Relaxed structures from a DFT study of the fcc Ir(111) / 12.1 B atoms per nm² / fcc Ir(111) junction

They can include metastable forms and reference structures, such as a clean host or a free molecule. Learned potentials proposed many of the starting structures, and made any amorphous part.

The stack (B7Ir90), relaxed in r2SCAN under constraints:
97
Lattice="8.1564 0 0 -4.0782 7.0637 0 0 0 34" pbc="T T F"
Ir 0 1.57 6.5
Ir 2.719 1.57 6.5
Ir 5.438 1.57 6.5
Ir -1.359 3.924 6.5
Ir 1.359 3.924 6.5
Ir 4.078 3.924 6.5
Ir -2.719 6.279 6.5
Ir 0 6.279 6.5
Ir 2.719 6.279 6.5
Ir 1.359 0.785 8.72
Ir 4.078 0.785 8.72
Ir 6.797 0.785 8.72
Ir 0 3.139 8.72
Ir 2.719 3.139 8.72
Ir 5.438 3.139 8.72
Ir -1.359 5.494 8.72
Ir 1.359 5.494 8.72
Ir 4.078 5.494 8.72
Ir 5.436 -0.001 10.924
Ir 8.155 0 10.917
Ir 1.358 2.353 10.917
Ir 4.077 2.352 10.922
Ir 6.796 2.353 10.917
Ir -0.002 4.708 10.924
Ir 2.716 4.709 10.922
Ir 5.436 4.708 10.922
Ir -1.362 7.063 10.924
Ir -0.003 1.568 13.141
Ir 2.714 1.567 13.121
Ir 5.436 1.568 13.121
Ir -1.361 3.921 13.121
Ir 1.355 3.922 13.121
Ir 4.075 3.922 13.137
Ir -2.723 6.279 13.121
Ir -0.003 6.277 13.124
Ir 2.717 6.278 13.121
Ir 1.324 0.802 15.419
Ir 4.076 0.794 15.422
Ir 6.828 0.803 15.419
Ir -0.003 3.1 15.419
Ir 2.741 3.152 15.414
Ir 5.41 3.151 15.413
Ir -1.372 5.487 15.423
Ir 1.366 5.487 15.422
Ir 4.075 5.464 15.413
B 2.668 1.602 16.874
B 5.483 1.6 16.874
B -1.369 3.863 16.874
B 1.362 3.864 16.874
B -2.776 6.301 16.874
B -0.003 6.277 16.874
B 2.768 6.302 16.874
Ir 1.324 0.802 18.329
Ir 4.076 0.794 18.326
Ir 6.828 0.803 18.33
Ir -0.003 3.1 18.329
Ir 2.741 3.152 18.335
Ir 5.41 3.151 18.335
Ir -1.372 5.486 18.325
Ir 1.366 5.487 18.326
Ir 4.075 5.464 18.335
Ir -0.003 1.568 20.607
Ir 2.714 1.567 20.627
Ir 5.436 1.568 20.627
Ir -1.362 3.921 20.627
Ir 1.355 3.921 20.627
Ir 4.075 3.922 20.612
Ir -2.723 6.278 20.627
Ir -0.003 6.277 20.624
Ir 2.717 6.278 20.627
Ir 8.154 -0.001 22.831
Ir 1.357 2.353 22.831
Ir 4.077 2.352 22.826
Ir 6.796 2.353 22.831
Ir -0.002 4.707 22.824
Ir 2.716 4.709 22.826
Ir 5.436 4.708 22.826
Ir -1.362 7.062 22.824
Ir 1.358 7.063 22.824
Ir 1.359 0.785 25.028
Ir 4.078 0.785 25.028
Ir 6.797 0.785 25.028
Ir 0 3.139 25.028
Ir 2.719 3.139 25.028
Ir 5.437 3.139 25.028
Ir -1.36 5.494 25.028
Ir 1.359 5.494 25.028
Ir 4.078 5.494 25.028
Ir 0 1.569 27.248
Ir 2.719 1.569 27.248
Ir 5.437 1.569 27.248
Ir -1.36 3.924 27.248
Ir 1.359 3.924 27.248
Ir 4.078 3.924 27.248
Ir -2.719 6.278 27.248
Ir 0 6.278 27.248
Ir 2.719 6.278 27.248

The stack (B7Ir90), relaxed in r2SCAN under constraints:
97
Lattice="8.1564 0 0 -4.0782 7.0637 0 0 0 34" pbc="T T F"
Ir 0 1.57 6.5
Ir 2.719 1.57 6.5
Ir 5.438 1.57 6.5
Ir -1.359 3.924 6.5
Ir 1.359 3.924 6.5
Ir 4.078 3.924 6.5
Ir -2.719 6.279 6.5
Ir 0 6.279 6.5
Ir 2.719 6.279 6.5
Ir 1.359 0.785 8.72
Ir 4.078 0.785 8.72
Ir 6.797 0.785 8.72
Ir 0 3.139 8.72
Ir 2.719 3.139 8.72
Ir 5.438 3.139 8.72
Ir -1.359 5.494 8.72
Ir 1.359 5.494 8.72
Ir 4.078 5.494 8.72
Ir -0.001 0.003 10.925
Ir 2.718 0.002 10.924
Ir 5.436 0 10.918
Ir -1.358 2.353 10.925
Ir 1.358 2.354 10.918
Ir 4.074 2.352 10.925
Ir 0.001 4.708 10.924
Ir 2.714 4.707 10.925
Ir 5.436 4.709 10.904
Ir -0.007 1.566 13.141
Ir 2.721 1.566 13.141
Ir 5.435 1.566 13.126
Ir -1.371 3.929 13.109
Ir 1.357 3.929 13.141
Ir 4.085 3.928 13.108
Ir -2.721 6.268 13.109
Ir 0 6.28 13.125
Ir 2.714 6.279 13.126
Ir 1.357 0.807 15.413
Ir 4.06 0.794 15.418
Ir 6.812 0.795 15.418
Ir 0.016 3.128 15.413
Ir 2.697 3.128 15.414
Ir 5.435 3.129 15.42
Ir -1.353 5.499 15.42
Ir 1.357 5.476 15.418
Ir 4.067 5.499 15.42
B 5.436 1.526 16.878
B 1.358 2.355 16.878
B -1.316 3.897 16.878
B 4.029 3.897 16.878
B -2.722 6.333 16.878
B 0.035 6.3 16.878
B 2.678 6.301 16.878
Ir 1.357 0.807 18.342
Ir 4.061 0.794 18.338
Ir 6.813 0.795 18.337
Ir 0.017 3.129 18.342
Ir 2.698 3.128 18.341
Ir 5.435 3.129 18.335
Ir -1.352 5.499 18.335
Ir 1.357 5.476 18.337
Ir 4.067 5.499 18.335
Ir -0.007 1.568 20.614
Ir 2.721 1.567 20.614
Ir 5.435 1.568 20.63
Ir -1.371 3.93 20.647
Ir 1.357 3.93 20.614
Ir 4.085 3.93 20.647
Ir -2.721 6.269 20.647
Ir 0 6.281 20.63
Ir 2.714 6.28 20.63
Ir -0.002 0.004 22.831
Ir 2.718 0.004 22.831
Ir 5.436 0.001 22.838
Ir -1.358 2.354 22.831
Ir 1.358 2.356 22.838
Ir 4.074 2.354 22.83
Ir 0.001 4.709 22.831
Ir 2.714 4.709 22.83
Ir 5.436 4.71 22.852
Ir 1.359 0.787 25.036
Ir 4.078 0.787 25.036
Ir 6.797 0.787 25.036
Ir 0 3.142 25.036
Ir 2.718 3.142 25.036
Ir 5.437 3.142 25.036
Ir -1.36 5.496 25.036
Ir 1.359 5.496 25.036
Ir 4.078 5.496 25.036
Ir 0 1.572 27.255
Ir 2.718 1.572 27.255
Ir 5.437 1.572 27.255
Ir -1.36 3.926 27.255
Ir 1.359 3.926 27.255
Ir 4.078 3.926 27.255
Ir -2.719 6.281 27.255
Ir 0 6.281 27.255
Ir 2.718 6.281 27.255

The stack (B7Ir90), relaxed in r2SCAN under constraints:
97
Lattice="8.1564 0 0 -4.0782 7.0637 0 0 0 34" pbc="T T F"
Ir 0 1.57 6.5
Ir 2.719 1.57 6.5
Ir 5.438 1.57 6.5
Ir -1.359 3.924 6.5
Ir 1.359 3.924 6.5
Ir 4.078 3.924 6.5
Ir -2.719 6.279 6.5
Ir 0 6.279 6.5
Ir 2.719 6.279 6.5
Ir 1.359 0.785 8.72
Ir 4.078 0.785 8.72
Ir 6.797 0.785 8.72
Ir 0 3.139 8.72
Ir 2.719 3.139 8.72
Ir 5.438 3.139 8.72
Ir -1.359 5.494 8.72
Ir 1.359 5.494 8.72
Ir 4.078 5.494 8.72
Ir 5.436 0 10.924
Ir 8.155 -0.001 10.924
Ir 1.358 2.353 10.917
Ir 4.077 2.353 10.924
Ir 6.796 2.354 10.915
Ir -0.003 4.708 10.917
Ir 2.716 4.707 10.929
Ir 5.436 4.708 10.924
Ir -1.361 7.063 10.919
Ir -0.001 1.571 13.138
Ir 2.716 1.567 13.122
Ir 5.435 1.568 13.12
Ir -1.359 3.923 13.138
Ir 1.353 3.921 13.123
Ir 4.075 3.921 13.123
Ir -2.719 6.279 13.119
Ir -0.004 6.278 13.122
Ir 2.714 6.278 13.123
Ir 1.325 0.799 15.416
Ir 4.078 0.784 15.425
Ir 6.828 0.812 15.418
Ir -0.043 3.114 15.41
Ir 2.703 3.134 15.423
Ir 5.477 3.152 15.418
Ir -1.364 5.456 15.416
Ir 1.346 5.483 15.423
Ir 4.08 5.495 15.419
B 2.667 1.545 16.875
B 5.495 1.603 16.875
B 1.246 3.859 16.875
B 4.119 3.898 16.875
B -0.047 6.246 16.875
B -2.685 6.298 16.875
B 2.717 6.327 16.875
Ir 1.325 0.799 18.335
Ir 4.078 0.784 18.325
Ir 6.828 0.812 18.332
Ir -0.043 3.114 18.34
Ir 2.702 3.134 18.327
Ir 5.477 3.152 18.332
Ir -1.364 5.456 18.335
Ir 1.346 5.482 18.327
Ir 4.08 5.495 18.332
Ir -0.001 1.571 20.613
Ir 2.716 1.566 20.629
Ir 5.434 1.568 20.63
Ir -1.359 3.922 20.613
Ir 1.353 3.92 20.627
Ir 4.075 3.92 20.628
Ir -2.719 6.278 20.632
Ir -0.004 6.278 20.629
Ir 2.714 6.278 20.628
Ir 5.436 -0.001 22.827
Ir 1.357 2.352 22.833
Ir 4.077 2.353 22.827
Ir 6.795 2.353 22.836
Ir -0.003 4.708 22.833
Ir 2.715 4.707 22.821
Ir 5.436 4.708 22.827
Ir -1.361 7.062 22.831
Ir 4.076 7.063 22.827
Ir 1.359 0.785 25.03
Ir 4.078 0.785 25.03
Ir 6.797 0.785 25.03
Ir 0 3.139 25.03
Ir 2.718 3.139 25.03
Ir 5.437 3.139 25.03
Ir -1.36 5.494 25.03
Ir 1.359 5.494 25.03
Ir 4.078 5.494 25.03
Ir 0 1.569 27.25
Ir 2.719 1.569 27.25
Ir 5.437 1.569 27.25
Ir -1.36 3.924 27.25
Ir 1.359 3.924 27.25
Ir 4.078 3.924 27.25
Ir -2.719 6.279 27.25
Ir 0 6.279 27.25
Ir 2.718 6.279 27.25

The stack (B7Ir90), relaxed in r2SCAN under constraints:
97
Lattice="8.1564 0 0 -4.0782 7.0637 0 0 0 34" pbc="T T F"
Ir 0 1.57 6.5
Ir 2.719 1.57 6.5
Ir 5.438 1.57 6.5
Ir -1.359 3.924 6.5
Ir 1.359 3.924 6.5
Ir 4.078 3.924 6.5
Ir -2.719 6.279 6.5
Ir 0 6.279 6.5
Ir 2.719 6.279 6.5
Ir 1.359 0.785 8.72
Ir 4.078 0.785 8.72
Ir 6.797 0.785 8.72
Ir 0 3.139 8.72
Ir 2.719 3.139 8.72
Ir 5.438 3.139 8.72
Ir -1.359 5.494 8.72
Ir 1.359 5.494 8.72
Ir 4.078 5.494 8.72
Ir 1.365 2.357 10.909
Ir 4.078 2.356 10.94
Ir 6.791 2.356 10.91
Ir -0.001 4.711 10.914
Ir 2.72 4.707 10.94
Ir 5.434 4.707 10.94
Ir -1.358 7.061 10.914
Ir 1.356 7.061 10.914
Ir 4.077 7.057 10.91
Ir -0.001 1.568 13.091
Ir 2.704 1.565 13.13
Ir 5.45 1.564 13.128
Ir -1.352 3.912 13.129
Ir 1.349 3.912 13.13
Ir -2.724 6.29 13.129
Ir -0.001 6.277 13.113
Ir 2.721 6.291 13.128
Ir 4.077 3.922 13.159
Ir 1.364 0.781 15.401
Ir 4.079 0.798 15.438
Ir 6.795 0.782 15.402
Ir 0.001 3.142 15.401
Ir 2.709 3.132 15.436
Ir 5.448 3.133 15.436
Ir -1.373 5.484 15.439
Ir 1.373 5.485 15.438
Ir 4.079 5.503 15.436
B 0.002 1.568 16.842
B 2.672 0.028 16.903
B 5.49 0.028 16.902
B 4.081 2.399 16.911
B 0.003 4.651 16.903
B 2.761 4.685 16.911
B 5.401 4.686 16.911
Ir 1.336 0.799 18.346
Ir 6.826 0.799 18.345
Ir 0.003 3.108 18.346
Ir 4.081 0.793 18.351
Ir 2.7 3.126 18.357
Ir 5.46 3.127 18.358
Ir -1.365 5.488 18.351
Ir 1.37 5.488 18.351
Ir 4.081 5.515 18.358
Ir -1.357 2.356 20.628
Ir 1.367 2.355 20.627
Ir 4.083 2.357 20.646
Ir -2.716 4.707 20.646
Ir 2.727 4.706 20.646
Ir -4.072 7.06 20.628
Ir 0.005 4.717 20.659
Ir -1.346 7.058 20.659
Ir 1.357 7.058 20.659
Ir 2.721 1.57 22.846
Ir 5.446 1.571 22.845
Ir -1.355 3.92 22.846
Ir 1.364 3.919 22.846
Ir -2.716 6.278 22.846
Ir 2.727 6.279 22.845
Ir 0.005 1.568 22.853
Ir 4.083 3.923 22.854
Ir 0.005 6.277 22.864
Ir 1.363 0.782 25.051
Ir 4.082 0.782 25.051
Ir 6.801 0.782 25.051
Ir 0.004 3.137 25.051
Ir 2.723 3.137 25.051
Ir 5.442 3.137 25.051
Ir -1.355 5.491 25.051
Ir 1.363 5.491 25.051
Ir 4.082 5.491 25.051
Ir -1.355 2.352 27.271
Ir 1.363 2.352 27.271
Ir 4.082 2.352 27.271
Ir -2.715 4.706 27.271
Ir 0.004 4.706 27.271
Ir 2.723 4.706 27.271
Ir -4.074 7.061 27.271
Ir -1.355 7.061 27.271
Ir 1.363 7.061 27.271

The stack (B7Ir90), relaxed in r2SCAN under constraints:
97
Lattice="8.1564 0 0 -4.0782 7.0637 0 0 0 34" pbc="T T F"
Ir 0 1.57 6.5
Ir 2.719 1.57 6.5
Ir 5.438 1.57 6.5
Ir -1.359 3.924 6.5
Ir 1.359 3.924 6.5
Ir 4.078 3.924 6.5
Ir -2.719 6.279 6.5
Ir 0 6.279 6.5
Ir 2.719 6.279 6.5
Ir 1.359 0.785 8.72
Ir 4.078 0.785 8.72
Ir 6.797 0.785 8.72
Ir 0 3.139 8.72
Ir 2.719 3.139 8.72
Ir 5.438 3.139 8.72
Ir -1.359 5.494 8.72
Ir 1.359 5.494 8.72
Ir 4.078 5.494 8.72
Ir 1.361 2.353 10.925
Ir 4.074 2.352 10.926
Ir 6.796 2.353 10.907
Ir -2.72 4.712 10.926
Ir -0.001 4.711 10.925
Ir 2.718 4.708 10.917
Ir -4.076 7.061 10.926
Ir -1.361 7.063 10.918
Ir 1.355 7.06 10.926
Ir -0.009 1.573 13.113
Ir 2.717 1.572 13.144
Ir 5.444 1.573 13.112
Ir -1.361 3.914 13.113
Ir 1.361 3.925 13.125
Ir 4.074 3.925 13.126
Ir -2.723 6.276 13.145
Ir 0.001 6.275 13.144
Ir 2.718 6.274 13.126
Ir 1.387 0.769 15.425
Ir 4.053 0.769 15.426
Ir 6.798 0.775 15.421
Ir 0.009 3.144 15.42
Ir 2.72 3.116 15.413
Ir 5.431 3.143 15.421
Ir -1.358 5.524 15.425
Ir 1.341 5.505 15.413
Ir 4.101 5.506 15.415
B 2.721 0 16.93
B 0.051 1.54 16.869
B 5.389 1.54 16.869
B 1.4 3.946 16.86
B 4.04 3.946 16.861
B -1.359 3.981 16.869
B 2.72 6.233 16.861
Ir 6.8 0.77 18.333
Ir 0.017 3.147 18.333
Ir 2.722 3.129 18.335
Ir 5.428 3.147 18.333
Ir 1.353 5.499 18.336
Ir 4.092 5.5 18.336
Ir 1.358 0.787 18.37
Ir 4.084 0.786 18.37
Ir -1.357 5.49 18.37
Ir 0.019 0.003 20.642
Ir 5.429 0.004 20.643
Ir 1.369 2.342 20.642
Ir 4.08 2.341 20.643
Ir -2.704 4.72 20.642
Ir -0.004 4.72 20.642
Ir 2.724 4.709 20.613
Ir 2.724 0 20.681
Ir -1.354 2.355 20.659
Ir 1.367 3.925 22.832
Ir 4.081 3.925 22.832
Ir 2.723 6.276 22.832
Ir 0.003 1.571 22.858
Ir 2.724 1.575 22.862
Ir 5.445 1.571 22.857
Ir -1.355 3.922 22.858
Ir -2.721 6.275 22.863
Ir 0.01 6.276 22.862
Ir 1.363 0.784 25.052
Ir 4.082 0.784 25.052
Ir 6.801 0.784 25.052
Ir 0.004 3.138 25.052
Ir 2.723 3.138 25.052
Ir 5.442 3.138 25.052
Ir -1.355 5.493 25.052
Ir 1.363 5.493 25.052
Ir 4.082 5.493 25.052
Ir -1.355 2.353 27.272
Ir 1.363 2.353 27.272
Ir 4.082 2.353 27.272
Ir -2.715 4.708 27.272
Ir 0.004 4.708 27.272
Ir 2.723 4.708 27.272
Ir -4.074 7.063 27.272
Ir -1.355 7.063 27.272
Ir 1.363 7.063 27.272

The stack (B7Ir90), relaxed in r2SCAN under constraints:
97
Lattice="8.1564 0 0 -4.0782 7.0637 0 0 0 34" pbc="T T F"
Ir 0 1.57 6.5
Ir 2.719 1.57 6.5
Ir 5.438 1.57 6.5
Ir -1.359 3.924 6.5
Ir 1.359 3.924 6.5
Ir 4.078 3.924 6.5
Ir -2.719 6.279 6.5
Ir 0 6.279 6.5
Ir 2.719 6.279 6.5
Ir 1.359 0.785 8.72
Ir 4.078 0.785 8.72
Ir 6.797 0.785 8.72
Ir 0 3.139 8.72
Ir 2.719 3.139 8.72
Ir 5.438 3.139 8.72
Ir -1.359 5.494 8.72
Ir 1.359 5.494 8.72
Ir 4.078 5.494 8.72
Ir -0.002 0.002 10.914
Ir 2.718 -0.001 10.943
Ir 5.436 0.001 10.914
Ir 1.355 2.352 10.914
Ir 4.078 2.353 10.914
Ir 6.795 2.353 10.946
Ir -2.718 4.707 10.914
Ir -0.005 4.706 10.914
Ir 2.718 4.708 10.911
Ir 0.007 1.562 13.133
Ir 2.715 1.578 13.131
Ir 5.423 1.561 13.133
Ir -1.363 3.935 13.133
Ir 1.357 3.923 13.11
Ir 4.073 3.923 13.11
Ir -2.731 6.272 13.131
Ir 0.005 6.272 13.131
Ir 2.715 6.275 13.11
Ir 1.378 0.771 15.432
Ir 4.05 0.769 15.431
Ir 6.793 0.768 15.437
Ir 0.009 3.145 15.437
Ir 5.421 3.145 15.437
Ir 2.716 3.153 15.413
Ir -1.363 5.518 15.432
Ir 1.37 5.485 15.413
Ir 4.061 5.484 15.412
B 1.414 2.33 16.901
B 4.019 2.329 16.901
B 6.795 2.354 16.896
B -2.73 4.769 16.901
B 0.006 4.77 16.901
B -4.032 7.025 16.901
B 1.307 7.026 16.901
Ir 1.388 0.765 18.349
Ir 4.04 0.763 18.349
Ir 6.793 0.772 18.342
Ir 0.006 3.144 18.342
Ir 5.424 3.143 18.342
Ir -1.363 5.53 18.349
Ir 2.716 3.167 18.352
Ir 1.381 5.479 18.352
Ir 4.048 5.477 18.351
Ir 8.155 0 20.645
Ir 1.357 2.352 20.646
Ir 4.074 2.352 20.645
Ir 6.794 2.353 20.64
Ir -0.005 4.71 20.646
Ir 2.716 4.708 20.629
Ir 5.436 4.709 20.645
Ir -1.363 7.062 20.623
Ir 1.355 7.063 20.645
Ir -0.004 1.568 22.842
Ir 2.715 1.567 22.849
Ir 5.433 1.568 22.843
Ir -1.363 3.923 22.842
Ir 1.355 3.922 22.845
Ir 4.075 3.922 22.844
Ir -2.723 6.277 22.85
Ir -0.005 6.278 22.849
Ir 2.714 6.278 22.844
Ir 1.353 0.782 25.047
Ir 4.072 0.782 25.047
Ir 6.791 0.782 25.047
Ir -0.006 3.136 25.047
Ir 2.713 3.136 25.047
Ir 5.432 3.136 25.047
Ir -1.365 5.491 25.047
Ir 1.353 5.491 25.047
Ir 4.072 5.491 25.047
Ir 1.353 2.352 27.267
Ir 4.072 2.352 27.267
Ir 6.791 2.352 27.267
Ir -0.006 4.706 27.267
Ir 2.713 4.706 27.267
Ir 5.432 4.706 27.267
Ir -1.365 7.061 27.267
Ir 1.353 7.061 27.267
Ir 4.072 7.061 27.267

The stack (B7Ir90), relaxed in r2SCAN under constraints:
97
Lattice="8.1564 0 0 -4.0782 7.0637 0 0 0 34" pbc="T T F"
Ir 0 1.57 6.5
Ir 2.719 1.57 6.5
Ir 5.438 1.57 6.5
Ir -1.359 3.924 6.5
Ir 1.359 3.924 6.5
Ir 4.078 3.924 6.5
Ir -2.719 6.279 6.5
Ir 0 6.279 6.5
Ir 2.719 6.279 6.5
Ir 1.359 0.785 8.72
Ir 4.078 0.785 8.72
Ir 6.797 0.785 8.72
Ir 0 3.139 8.72
Ir 2.719 3.139 8.72
Ir 5.438 3.139 8.72
Ir -1.359 5.494 8.72
Ir 1.359 5.494 8.72
Ir 4.078 5.494 8.72
Ir 2.717 0 10.917
Ir 1.358 2.353 10.917
Ir 4.076 2.353 10.917
Ir 6.795 2.352 10.922
Ir -0.002 4.708 10.922
Ir 2.716 4.707 10.925
Ir 5.435 4.709 10.922
Ir 1.357 7.063 10.925
Ir 4.077 7.063 10.924
Ir -0.002 1.568 13.121
Ir 2.716 1.568 13.143
Ir 5.433 1.567 13.122
Ir -1.363 3.922 13.138
Ir 1.357 3.921 13.121
Ir 4.073 3.922 13.122
Ir -2.721 6.278 13.121
Ir -0.004 6.279 13.121
Ir 2.716 6.277 13.127
Ir 1.391 0.803 15.418
Ir 4.043 0.802 15.418
Ir 6.794 0.795 15.425
Ir 2.716 3.101 15.418
Ir -0.029 3.151 15.414
Ir 5.461 3.153 15.416
Ir -1.363 5.464 15.414
Ir 1.346 5.487 15.425
Ir 4.085 5.487 15.425
B 0.046 1.604 16.866
B 5.385 1.605 16.866
B 1.346 3.861 16.866
B 4.082 3.861 16.866
B -2.667 6.302 16.866
B -0.062 6.3 16.866
B 2.714 6.277 16.871
Ir 1.381 0.797 18.335
Ir 4.053 0.796 18.335
Ir 6.794 0.798 18.33
Ir 2.715 3.113 18.335
Ir 1.344 5.485 18.33
Ir 4.088 5.485 18.33
Ir -0.017 3.145 18.354
Ir 5.448 3.146 18.354
Ir -1.364 5.477 18.354
Ir 0.008 0.005 20.633
Ir 5.423 0.005 20.634
Ir 1.348 2.358 20.636
Ir 4.084 2.358 20.636
Ir 2.716 4.695 20.634
Ir -1.363 7.052 20.636
Ir 6.794 2.355 20.656
Ir -0.005 4.707 20.657
Ir 5.436 4.707 20.656
Ir 2.714 1.567 22.823
Ir 2.714 6.276 22.821
Ir -0.005 1.565 22.853
Ir 5.433 1.564 22.852
Ir -1.364 3.922 22.856
Ir 1.358 3.924 22.852
Ir 4.071 3.923 22.852
Ir -2.725 6.277 22.853
Ir -0.002 6.278 22.852
Ir 1.354 0.782 25.047
Ir 4.072 0.782 25.047
Ir 6.791 0.782 25.047
Ir -0.006 3.136 25.047
Ir 2.713 3.136 25.047
Ir 5.432 3.136 25.047
Ir -1.365 5.491 25.047
Ir 1.354 5.491 25.047
Ir 4.072 5.491 25.047
Ir 1.354 2.351 27.266
Ir 4.072 2.351 27.266
Ir 6.791 2.351 27.266
Ir -0.006 4.706 27.266
Ir 2.713 4.706 27.266
Ir 5.432 4.706 27.266
Ir -1.365 7.06 27.266
Ir 1.354 7.06 27.266
Ir 4.072 7.06 27.266

The stack (B7Ir90), relaxed in r2SCAN under constraints:
97
Lattice="8.1564 0 0 -4.0782 7.0637 0 0 0 34" pbc="T T F"
Ir 0 1.57 6.5
Ir 2.719 1.57 6.5
Ir 5.438 1.57 6.5
Ir -1.359 3.924 6.5
Ir 1.359 3.924 6.5
Ir 4.078 3.924 6.5
Ir -2.719 6.279 6.5
Ir 0 6.279 6.5
Ir 2.719 6.279 6.5
Ir 1.359 0.785 8.72
Ir 4.078 0.785 8.72
Ir 6.797 0.785 8.72
Ir 0 3.139 8.72
Ir 2.719 3.139 8.72
Ir 5.438 3.139 8.72
Ir -1.359 5.494 8.72
Ir 1.359 5.494 8.72
Ir 4.078 5.494 8.72
Ir -1.361 2.357 10.925
Ir 1.358 2.356 10.924
Ir 4.076 2.354 10.918
Ir -2.718 4.707 10.925
Ir -0.002 4.708 10.917
Ir 2.715 4.706 10.925
Ir -1.359 7.062 10.924
Ir 1.355 7.062 10.925
Ir 4.076 7.062 10.904
Ir -0.003 1.557 13.109
Ir 2.718 1.569 13.126
Ir 5.432 1.569 13.126
Ir -1.367 3.92 13.142
Ir 1.36 3.92 13.142
Ir 4.075 3.92 13.126
Ir -2.731 6.282 13.109
Ir -0.004 6.281 13.142
Ir 2.724 6.282 13.108
Ir 1.365 0.788 15.421
Ir 4.075 0.765 15.417
Ir 6.785 0.788 15.42
Ir 2.7 3.146 15.417
Ir 5.452 3.148 15.418
Ir -0.003 3.159 15.413
Ir -1.344 5.482 15.413
Ir 1.338 5.482 15.414
Ir 4.075 5.482 15.42
B -0.004 1.62 16.885
B 2.754 1.59 16.885
B 5.395 1.591 16.885
B 4.075 3.877 16.885
B -0.003 4.708 16.883
B -2.677 6.25 16.885
B 2.67 6.251 16.885
Ir 1.366 0.789 18.337
Ir 4.075 0.763 18.336
Ir 6.784 0.789 18.336
Ir 2.698 3.148 18.336
Ir 5.452 3.148 18.336
Ir -0.004 3.16 18.341
Ir -1.344 5.481 18.341
Ir 1.336 5.481 18.34
Ir 4.075 5.481 18.336
Ir -1.366 3.921 20.634
Ir 1.357 3.92 20.635
Ir -0.005 6.279 20.635
Ir -0.005 1.552 20.671
Ir 2.715 1.568 20.654
Ir 5.432 1.567 20.654
Ir 4.073 3.921 20.654
Ir -2.737 6.284 20.671
Ir 2.727 6.284 20.67
Ir 1.36 0.785 22.877
Ir 4.073 0.779 22.871
Ir 6.787 0.785 22.877
Ir -0.005 3.137 22.869
Ir 2.711 3.138 22.871
Ir 5.435 3.138 22.871
Ir -1.364 5.492 22.869
Ir 1.354 5.491 22.868
Ir 4.073 5.485 22.877
Ir 1.353 2.351 25.062
Ir 4.072 2.351 25.062
Ir 6.791 2.351 25.062
Ir -0.006 4.706 25.062
Ir 2.712 4.706 25.062
Ir 5.431 4.706 25.062
Ir -1.366 7.06 25.062
Ir 1.353 7.06 25.062
Ir 4.072 7.06 25.062
Ir -0.006 1.566 27.281
Ir 2.712 1.566 27.281
Ir 5.431 1.566 27.281
Ir -1.366 3.921 27.281
Ir 1.353 3.921 27.281
Ir 4.072 3.921 27.281
Ir -2.725 6.275 27.281
Ir -0.006 6.275 27.281
Ir 2.712 6.275 27.281

The stack (B7Ir90), relaxed in r2SCAN under constraints:
97
Lattice="8.1564 0 0 -4.0782 7.0637 0 0 0 34" pbc="T T F"
Ir 0 1.57 6.5
Ir 2.719 1.57 6.5
Ir 5.438 1.57 6.5
Ir -1.359 3.924 6.5
Ir 1.359 3.924 6.5
Ir 4.078 3.924 6.5
Ir -2.719 6.279 6.5
Ir 0 6.279 6.5
Ir 2.719 6.279 6.5
Ir 1.359 0.785 8.72
Ir 4.078 0.785 8.72
Ir 6.797 0.785 8.72
Ir 0 3.139 8.72
Ir 2.719 3.139 8.72
Ir 5.438 3.139 8.72
Ir -1.359 5.494 8.72
Ir 1.359 5.494 8.72
Ir 4.078 5.494 8.72
Ir 2.712 0.002 10.904
Ir 1.356 2.357 10.926
Ir 4.075 2.354 10.93
Ir 6.795 2.354 10.924
Ir 0 4.708 10.918
Ir 2.718 4.707 10.919
Ir 5.435 4.708 10.924
Ir 1.357 7.061 10.923
Ir 4.073 7.061 10.924
Ir -0.005 1.569 13.125
Ir 2.712 1.568 13.125
Ir 5.435 1.566 13.128
Ir -1.36 3.924 13.124
Ir 1.35 3.924 13.141
Ir 4.08 3.922 13.123
Ir -2.721 6.28 13.132
Ir -0.017 6.286 13.1
Ir 2.71 6.28 13.133
Ir 1.351 0.741 15.422
Ir 6.815 0.746 15.418
Ir 4.081 0.768 15.426
Ir 0.032 3.135 15.424
Ir 2.704 3.142 15.433
Ir 5.468 3.123 15.422
Ir -1.379 5.495 15.414
Ir 1.352 5.481 15.389
Ir 4.106 5.521 15.416
B 0.011 1.544 16.882
B 5.49 1.511 16.882
B 2.667 1.55 16.882
B -1.286 3.947 16.882
B 4.18 3.937 16.882
B 2.639 4.864 16.882
B -0.013 6.217 16.882
Ir 1.35 0.741 18.343
Ir 6.815 0.746 18.347
Ir 4.081 0.768 18.339
Ir 0.032 3.135 18.341
Ir 2.704 3.142 18.332
Ir 5.468 3.123 18.343
Ir 4.106 5.521 18.349
Ir -1.379 5.495 18.35
Ir 1.352 5.481 18.375
Ir -0.005 1.568 20.639
Ir 2.711 1.568 20.639
Ir 5.435 1.566 20.637
Ir -1.36 3.923 20.64
Ir 1.35 3.924 20.624
Ir 4.08 3.922 20.642
Ir -2.721 6.28 20.633
Ir 2.71 6.28 20.632
Ir -0.018 6.286 20.664
Ir 1.356 2.357 22.839
Ir 4.074 2.354 22.834
Ir 6.794 2.354 22.841
Ir 0 4.707 22.846
Ir 2.717 4.706 22.846
Ir 5.435 4.708 22.841
Ir 1.357 7.061 22.842
Ir 4.072 7.061 22.841
Ir 2.712 0.002 22.861
Ir 1.358 0.784 25.045
Ir 4.077 0.784 25.045
Ir 6.796 0.784 25.045
Ir -0.001 3.139 25.045
Ir 2.718 3.139 25.045
Ir 5.437 3.139 25.045
Ir -1.36 5.493 25.045
Ir 1.358 5.493 25.045
Ir 4.077 5.493 25.045
Ir -0.001 1.569 27.265
Ir 2.718 1.569 27.265
Ir 5.437 1.569 27.265
Ir -1.36 3.924 27.265
Ir 1.358 3.924 27.265
Ir 4.077 3.924 27.265
Ir -2.72 6.278 27.265
Ir -0.001 6.278 27.265
Ir 2.718 6.278 27.265
